Relaxed structures from a DFT study of interstitial H near the interface of amorphous Al2O3 on amorphous InGaZnO4

They can include metastable forms and reference structures, such as a clean host or a free molecule. Learned potentials proposed many of the starting structures, and made any amorphous part.

A periodic cell (Al52Ga20HIn20O158Zn20, net moment 1 μB), relaxed in HSE06:
271
Lattice="11 0 0 0 11 0 0 0 25.6374" pbc="T T T"
O 7.587 9.474 0.217
O 0.269 9.912 0.233
Ga 8.313 3.783 0.324
In 2.603 3.955 0.484
Zn 6.916 0.234 0.647
O 5.708 7.212 0.645
Zn 3.555 0.549 0.659
Ga 5.697 5.325 1.069
O 8.987 5.351 1.103
In 3.586 7.529 1.055
O 1.398 7.715 1.11
In 9.412 9.078 1.05
O 5.848 3.231 1.169
In 10.966 6.14 1.155
O 3.845 5.409 1.274
O 3.07 2.212 1.632
O 9.096 2.7 1.617
Zn 0.006 2.89 1.621
O 3.348 9.815 1.577
O 0.399 0.96 1.728
Zn 1.47 9.644 1.823
O 0.932 4.478 2.185
O 5.818 0.292 2.317
O 9.67 7.547 2.525
O 8.818 10.568 2.486
Ga 5.823 2.112 2.563
O 6.384 5.574 2.86
Zn 8.452 5.817 2.956
Ga 10.383 0.292 3.089
O 4.298 7.707 3.067
Ga 2.859 2.023 3.431
Zn 8.863 2.861 3.524
O 0.426 9.727 3.494
In 4.284 9.882 3.456
O 1.076 6.716 3.706
O 7.175 2.051 3.814
O 4.614 2.667 3.878
Zn 5.008 4.675 3.983
Ga 1.364 4.872 3.968
Ga 10.762 7.98 3.954
O 2.92 0.348 4.122
In 7.393 10.909 4.13
O 9.313 4.549 4.273
Zn 2.894 7.117 4.263
In 6.019 7.332 4.283
O 1.655 3.005 4.364
O 6.039 9.388 4.398
O 10.126 1.455 4.488
O 3.223 5.181 4.566
O 7.901 6.902 5
Zn 1.628 10.183 5.036
O 2.982 8.828 5.128
Ga 5.709 2.402 5.506
O 6.179 4.204 5.531
O 8.756 10.073 5.506
Zn 0.137 2.959 5.674
O 10.632 8.114 5.747
O 6.577 0.873 5.938
O 0.867 4.911 5.886
In 8.248 5.008 5.96
O 5.066 6.841 6.121
In 2.796 4.036 6.374
In 9.78 0.539 6.493
O 4.144 2.323 6.586
In 8.657 8.231 6.569
Zn 0.284 6.542 6.721
O 0.831 10.737 6.727
In 3.877 8.296 6.934
O 9.741 2.599 7.041
Zn 2.749 0.941 7.118
O 1.5 2.538 7.189
O 4.161 10.394 7.297
Zn 5.639 5.397 7.384
O 9.394 6.31 7.368
O 1.736 7.696 7.614
In 6.379 10.821 7.671
O 7.439 4.433 7.789
O 7.065 8.815 7.806
Ga 0.826 9.31 7.922
O 3.995 4.496 8.004
O 8.447 0.421 8.154
In 8.097 2.558 8.514
Ga 4.421 2.72 8.56
O 6.09 1.892 8.656
O 10.143 9.063 8.66
In 0.251 3.02 8.815
Zn 8.564 5.513 9.016
O 4.206 8.327 9.026
O 3.344 1.169 9.114
Ga 3.895 10.221 9.188
O 5.923 6.112 9.276
O 1.985 9.771 9.35
O 10.976 1.095 9.555
O 9.447 3.793 9.638
Zn 2.258 7.593 9.58
In 6.303 8.139 9.643
O 5.709 10.382 9.784
O 1.665 3.904 10.021
In 9.378 10.924 9.991
Zn 1.679 0.513 10.144
O 8.333 7.058 10.228
Ga 9.992 7.909 10.158
O 4.516 3.439 10.374
Ga 4.705 5.296 10.367
O 0.49 6.926 10.404
Zn 6.147 1.236 10.556
O 8.098 1.5 10.591
O 3.225 6.429 10.766
Ga 2.867 3.03 11.192
O 9.749 9.374 11.319
In 1.187 5.325 11.615
O 2.184 1.422 11.72
In 9.199 2.841 11.74
O 3.385 9.358 11.86
O 5.448 5.931 12.03
Zn 7.549 6.268 11.974
Ga 4.229 7.518 11.985
O 5.897 8.483 11.951
O 5.259 1.214 12.238
O 10.949 3.687 12.27
O 8.121 4.513 12.401
Zn 4.993 10.329 12.416
O 2.839 4.266 12.521
O 10.134 1.084 12.798
Ga 0.956 1.267 13.069
Ga 9.796 8.937 13.119
O 8.301 7.753 13.216
Ga 2.289 9.104 13.345
Zn 4.355 4.903 13.438
O 0.545 8.274 13.44
O 3.274 7.348 13.521
Ga 5.938 2.037 13.695
O 0.586 5.612 13.656
O 7.788 2.178 13.78
Ga 6.688 8.43 13.762
O 1.547 10.748 13.923
O 5.877 3.839 14.027
Al 0.064 3.992 14.058
Al 7.761 4.05 14.063
O 6.245 10.178 14.073
O 1.017 2.533 14.348
O 9.492 9.932 14.612
Al 0.648 6.977 14.668
In 9.309 1.064 14.792
O 9.448 3.799 14.85
O 7.483 5.57 15.041
O 3.116 9.222 15.119
O 5.75 7.595 15.219
Al 3.652 7.498 15.334
O 5.317 1.444 15.375
O 4.137 5.691 15.357
O 10.205 7.23 15.627
Al 1.957 10.434 15.664
Al 6.184 10.924 15.67
Al 5.842 5.669 15.82
O 1.983 6.766 15.753
O 3.083 3.402 15.852
Al 1.417 2.525 16.095
O 0.676 4.264 16.117
Al 2.461 5.046 16.102
Al 8.638 6.487 16.072
Al 9.838 8.967 16.072
O 7.822 0.315 16.214
O 2.249 0.997 16.32
Al 4.604 2.753 16.421
O 8.192 8.244 16.373
O 0.478 9.657 16.377
O 10.538 1.869 16.471
Al 9.836 3.572 16.67
O 5.759 4.088 16.78
O 5.534 9.743 16.79
Al 6.509 8.205 16.924
O 8.936 5.133 17.203
O 8.085 2.8 17.254
O 3.969 7.657 17.297
O 6.669 6.376 17.355
Al 7.291 4.313 17.628
O 2.735 10.16 17.699
Al 7.896 1.143 17.769
Al 4.196 9.304 17.844
O 4.3 1.925 17.933
O 2.528 5.21 17.872
Al 2.639 1.051 18.149
O 1.544 2.577 18.07
Al 0.997 9.576 18.085
Al 2.742 6.873 18.34
O 10.323 3.508 18.506
O 10.2 9.081 18.547
O 6.483 0.525 18.64
Al 10.894 1.786 18.632
Al 1.152 4.304 18.637
O 1.383 7.943 18.569
O 9.33 0.791 18.74
O 6.712 8.478 18.705
O 0.868 0.2 18.831
O 0.118 5.745 18.895
Al 7.203 6.776 19.141
Al 9.458 5.048 19.212
O 7.466 4.741 19.336
O 8.942 6.833 19.318
Al 10.699 7.432 19.27
Al 5.115 1.507 19.477
O 4.542 9.343 19.629
Al 9.493 10.279 19.643
Al 6.372 9.956 19.783
O 3.331 0.887 19.889
O 3.464 6.737 19.951
O 5.951 6.39 20.348
H 8.049 1.457 20.415
O 0.449 1.919 20.443
O 1.872 4.25 20.351
O 5.951 2.821 20.459
O 8.002 10.097 20.473
Al 0.972 0.206 20.716
Al 4.844 7.765 20.736
Al 6.151 4.634 20.797
O 5.564 0.345 20.868
O 9.768 4.723 20.944
O 2.058 9.763 20.85
Al 3.753 10.469 20.94
O 0.103 7.485 20.998
Al 2.947 5.478 21.064
O 10.434 10.388 21.083
Al 1.292 3.004 21.477
O 6.189 8.784 21.457
O 4.374 4.586 21.655
Al 6.631 1.669 21.796
Al 0.057 5.791 21.798
Al 1.658 8.179 21.768
O 3.609 8.252 21.999
Al 7.591 9.613 22.12
O 1.818 6.29 22.15
O 8.278 2.413 22.311
O 7.186 4.88 22.309
Al 8.884 4.248 22.414
O 0.994 0.477 22.529
O 2.686 2.462 22.503
O 0.426 3.979 22.638
O 3.863 10.941 22.747
Al 4.154 3.353 22.905
Al 10.604 10.252 22.869
O 7.004 0.112 22.971
O 9.059 9.088 22.985
O 5.618 2.378 23.116
O 9.783 5.953 23.078
Al 2.465 0.855 23.299
O 0.759 8.864 23.27
O 5.04 6.482 23.615
Al 4.155 7.947 23.625
Al 6.579 5.778 23.716
Al 5.363 10.866 23.701
Al 9.287 7.477 23.757
Al 8.731 1.765 23.903
O 10.004 0.547 24.188
O 9.332 3.576 24.246
O 7.59 7.178 24.186
O 5.376 9.159 24.231
Al 0.121 3.931 24.335
O 4.078 3.477 24.671
O 2.837 8.076 24.757
O 2.146 0.527 24.956
Al 5.728 2.649 25.016
Al 1.047 8.405 25.004
O 6.705 4.633 25.11
O 5.204 0.818 25.208
O 7.51 1.967 25.187
O 1.017 5.134 25.223
O 10.275 7.667 25.222
Al 6.56 8.235 25.179
O 0.597 2.569 25.336
Al 0.445 0.742 25.497

A periodic cell (Al52Ga20HIn20O158Zn20, charge -1), relaxed in HSE06:
271
Lattice="11 0 0 0 11 0 0 0 25.6374" pbc="T T T"
O 7.577 9.469 0.21
O 0.266 9.903 0.233
Ga 8.316 3.778 0.333
In 2.592 3.961 0.499
Zn 6.907 0.226 0.642
Zn 3.523 0.546 0.66
O 5.725 7.222 0.699
In 9.405 9.072 1.038
Ga 5.696 5.329 1.078
O 9.004 5.339 1.122
In 10.962 6.134 1.134
In 3.584 7.527 1.068
O 1.386 7.707 1.115
O 5.828 3.204 1.177
O 3.845 5.409 1.299
O 3.05 2.206 1.639
O 9.09 2.691 1.624
Zn 0.003 2.882 1.608
O 3.338 9.809 1.585
O 0.39 0.952 1.716
Zn 1.459 9.635 1.819
O 0.934 4.475 2.178
O 5.819 0.276 2.327
O 9.662 7.549 2.528
O 8.815 10.553 2.491
Ga 5.825 2.095 2.573
O 6.391 5.562 2.871
Zn 8.46 5.818 2.965
Ga 10.379 0.289 3.082
O 4.296 7.707 3.081
Ga 2.857 2.022 3.439
Zn 8.864 2.859 3.532
O 0.425 9.727 3.495
In 4.284 9.881 3.46
O 1.079 6.718 3.712
O 7.179 2.041 3.819
O 4.615 2.66 3.884
Zn 5.013 4.667 3.989
Ga 1.367 4.875 3.962
Ga 10.759 7.98 3.951
O 2.92 0.349 4.129
In 7.395 10.902 4.139
O 9.315 4.547 4.284
Zn 2.895 7.117 4.28
In 6.022 7.328 4.288
O 1.651 3.009 4.367
O 6.038 9.383 4.409
O 10.127 1.451 4.485
O 3.226 5.179 4.563
O 7.9 6.904 5.017
Zn 1.623 10.184 5.035
O 2.982 8.834 5.133
Ga 5.706 2.401 5.517
O 6.186 4.198 5.536
O 8.754 10.08 5.526
Zn 0.127 2.977 5.677
O 10.63 8.12 5.743
O 6.572 0.871 5.944
O 0.87 4.923 5.883
In 8.252 5.008 5.972
O 5.062 6.846 6.126
In 2.794 4.042 6.375
In 9.778 0.554 6.503
O 4.138 2.328 6.587
In 8.662 8.239 6.59
Zn 0.291 6.555 6.722
O 0.832 10.75 6.724
In 3.887 8.315 6.939
O 9.721 2.618 7.026
Zn 2.74 0.953 7.12
O 1.488 2.55 7.189
O 4.161 10.411 7.295
Zn 5.639 5.419 7.406
O 9.405 6.316 7.372
O 1.742 7.713 7.61
In 6.386 10.837 7.691
O 7.436 4.458 7.805
O 7.063 8.826 7.825
Ga 0.826 9.324 7.922
O 3.995 4.506 7.993
O 8.45 0.44 8.168
In 8.1 2.579 8.529
Ga 4.423 2.737 8.565
O 10.139 9.075 8.646
O 6.094 1.914 8.662
In 0.263 3.042 8.83
Zn 8.577 5.53 9.028
O 4.209 8.355 9.03
O 3.341 1.188 9.109
Ga 3.898 10.249 9.187
O 5.91 6.134 9.288
O 1.986 9.79 9.346
O 10.981 1.105 9.533
O 9.462 3.813 9.632
Zn 2.266 7.625 9.581
In 6.301 8.159 9.672
O 5.706 10.421 9.787
O 1.696 3.928 10.006
In 9.378 10.957 10.013
Zn 1.677 0.526 10.149
O 8.339 7.079 10.225
Ga 9.994 7.934 10.157
O 4.525 3.456 10.373
Ga 4.711 5.314 10.399
O 0.497 6.956 10.387
Zn 6.146 1.272 10.584
O 8.102 1.535 10.599
O 3.225 6.457 10.768
Ga 2.874 3.047 11.198
O 9.765 9.399 11.32
In 1.219 5.368 11.604
O 2.192 1.436 11.712
In 9.214 2.865 11.771
O 5.883 8.515 11.925
O 3.364 9.383 11.88
O 5.45 5.963 12.041
Zn 7.552 6.293 11.99
Ga 4.222 7.548 11.996
O 10.989 3.716 12.229
O 5.259 1.252 12.268
O 8.11 4.53 12.371
Zn 4.958 10.367 12.44
O 2.871 4.301 12.504
O 10.15 1.121 12.801
Ga 0.972 1.289 13.079
Ga 9.788 8.953 13.129
O 8.279 7.792 13.184
Ga 2.27 9.109 13.372
Zn 4.366 4.931 13.463
O 3.268 7.36 13.525
O 0.527 8.287 13.465
O 0.615 5.655 13.63
Ga 5.941 2.067 13.741
O 7.797 2.206 13.77
Ga 6.668 8.447 13.763
O 1.546 10.771 13.934
O 5.893 3.87 14.022
Al 0.128 4.022 14.02
Al 7.786 4.086 14.055
O 6.215 10.2 14.055
O 1.134 2.593 14.303
O 9.479 9.947 14.611
Al 0.614 6.983 14.702
In 9.293 1.083 14.809
O 9.504 3.873 14.753
O 7.473 5.601 15.013
O 3.092 9.231 15.134
O 5.704 7.625 15.179
Al 3.658 7.508 15.34
O 5.316 1.455 15.425
O 4.137 5.692 15.377
O 10.161 7.229 15.658
Al 1.944 10.456 15.679
Al 6.165 10.913 15.669
Al 5.852 5.621 15.841
O 1.978 6.77 15.755
O 3.098 3.399 15.932
Al 1.428 2.518 16.085
O 0.692 4.284 16.074
Al 2.466 5.05 16.115
Al 8.566 6.494 16.128
Al 9.797 8.981 16.093
O 7.806 0.285 16.181
O 2.293 1.005 16.348
O 8.142 8.277 16.349
O 10.612 1.885 16.358
O 0.461 9.658 16.351
Al 4.574 2.7 16.532
Al 9.876 3.602 16.571
O 5.754 4.053 16.781
O 5.47 9.741 16.762
O 8.248 2.754 16.887
Al 6.46 8.224 16.908
O 8.886 5.105 17.202
O 6.626 6.436 17.298
O 3.925 7.677 17.3
Al 7.872 1.203 17.699
Al 7.288 4.003 17.672
O 2.687 10.169 17.757
O 2.492 5.22 17.881
Al 4.158 9.322 17.852
O 4.278 1.839 18.084
O 1.511 2.586 18.076
Al 0.933 9.584 18.067
Al 2.567 1.051 18.236
Al 2.685 6.893 18.325
H 6.694 2.551 18.41
O 10.296 3.526 18.447
O 1.312 7.948 18.544
O 10.123 9.111 18.505
O 6.572 0.327 18.565
Al 1.123 4.306 18.648
O 9.268 0.887 18.724
Al 10.844 1.819 18.663
O 6.649 8.454 18.706
O 0.742 0.202 18.767
O 0.095 5.754 18.909
Al 9.419 5.066 19.144
Al 7.153 6.736 19.075
Al 5.575 1.649 19.31
O 7.437 4.752 19.293
O 8.899 6.846 19.256
Al 10.64 7.454 19.254
O 4.501 9.38 19.634
Al 9.482 10.37 19.616
Al 6.365 9.933 19.764
O 3.434 6.738 19.923
O 2.815 0.871 20.077
O 0.338 1.933 20.44
O 1.855 4.226 20.352
O 5.945 6.399 20.361
O 7.991 10.175 20.483
Al 1.078 0.227 20.643
O 6.06 2.863 20.592
O 5.472 0.468 20.735
Al 4.812 7.778 20.714
Al 6.179 4.664 20.829
O 9.71 4.736 20.895
O 2.055 9.659 20.868
Al 3.699 10.556 20.881
Al 2.928 5.473 21.042
O 0.05 7.485 20.986
O 10.479 10.398 21.026
O 6.159 8.831 21.428
Al 1.262 2.962 21.459
O 4.363 4.61 21.669
Al 0.004 5.787 21.737
Al 1.639 8.137 21.757
Al 6.574 1.684 21.882
O 3.607 8.106 22.031
O 1.759 6.246 22.12
Al 7.58 9.629 22.095
O 8.266 2.351 22.308
O 7.212 4.874 22.34
Al 8.904 4.198 22.384
O 1.01 0.481 22.494
O 2.655 2.508 22.557
O 0.32 3.917 22.601
O 3.861 10.936 22.716
Al 10.631 10.26 22.797
O 6.903 0.099 22.935
Al 4.128 3.399 22.938
O 9.047 9.101 22.959
O 9.784 5.946 23.067
O 5.588 2.419 23.175
Al 2.466 0.864 23.276
O 0.74 8.846 23.266
Al 4.146 7.863 23.647
O 5.061 6.419 23.736
Al 9.3 7.486 23.724
Al 5.31 10.799 23.717
Al 6.621 5.756 23.751
Al 8.745 1.769 23.913
O 10.012 0.542 24.174
O 7.607 7.18 24.194
O 5.349 9.107 24.244
O 9.316 3.562 24.262
Al 0.112 3.917 24.313
O 4.065 3.491 24.712
O 2.825 8.041 24.77
O 2.141 0.515 24.936
Al 5.7 2.616 25.038
Al 1.036 8.398 24.996
O 5.176 0.783 25.21
O 7.498 1.932 25.188
O 6.736 4.638 25.163
O 1.011 5.119 25.205
O 10.266 7.661 25.214
Al 6.556 8.212 25.187
O 0.586 2.561 25.33
Al 0.438 0.731 25.473
